Relaxed point defects in YLiMo6S8 (P-1)

Each is one defect in a periodic cell, named by the atoms that it adds and removes. Nearby atoms may have rearranged, and its site needn't be the most stable one. Unless it was free, the lattice is the bulk crystal's, which may come from another functional.

One S vacancy (Li4Mo24S31Y4), relaxed in r2SCAN+rVV10:
63
Lattice="6.2047 6.3231 -6.513 0.0551 -0.4288 -13.0807 -6.6596 5.515 -32.6436" pbc="T T T"
S -1.834 10.013 -47.217
S 0.513 9.905 -43.373
Mo -3.088 6.753 -43.001
Mo -1.838 9.005 -42.874
S -4.258 6.001 -40.832
Mo -2.989 8.14 -40.668
S -1.816 10.288 -40.739
S 1.36 9.272 -40.035
Y -6.221 4.959 -39.229
S -1.908 7.81 -38.284
Mo 2.417 9.015 -37.681
S -5.204 6.847 -37.563
S 0.493 10.148 -36.812
Mo -3.098 6.879 -36.34
Mo -1.799 9.185 -36.226
Mo 1.215 8.133 -35.492
S -1.089 7.173 -34.832
S -4.353 6.186 -34.23
Mo -3.067 8.308 -34.069
S 1.347 9.512 -33.476
S 1.198 7.055 -31.081
Mo 2.408 9.183 -31.14
S -2.472 4.884 -31.041
Mo 3.338 7.075 -29.858
Li -0.454 5.589 -29.607
Mo 1.191 8.303 -28.967
Mo -3.695 4.132 -28.9
S -1.14 7.446 -28.517
S -1.558 4.168 -27.717
S 2.113 6.385 -27.725
Y -0.47 6.134 -26.217
S -2.489 4.999 -24.46
S 1.205 7.288 -24.486
S 0.736 4.025 -23.775
Mo 3.32 7.337 -23.349
Mo -1.559 3.063 -23.235
Li -0.48 5.785 -22.958
Mo -3.737 4.303 -22.341
S -1.637 4.335 -21.154
S 2.168 6.645 -21.217
Mo -2.792 2.191 -21.076
S 1.611 3.343 -20.44
Y 0.218 5.526 -19.643
S -1.737 1.934 -18.738
Mo 2.683 3.038 -18.078
S 3.978 5.174 -17.903
S 0.752 4.217 -17.22
Mo -1.599 3.344 -16.739
Li 6.001 5.946 -16.421
Mo 1.46 2.163 -15.911
Mo 2.739 4.486 -15.782
S -0.869 1.322 -15.454
Mo -2.782 2.463 -14.543
S 1.572 3.556 -13.896
Y -0.24 -0.029 -13.164
S -1.726 2.111 -12.195
Mo 2.626 3.294 -11.56
S 1.454 1.153 -11.468
S 3.924 5.436 -11.429
Li 5.91 6.153 -9.939
Mo 1.41 2.411 -9.393
Mo 2.711 4.73 -9.299
S -0.901 1.469 -8.812
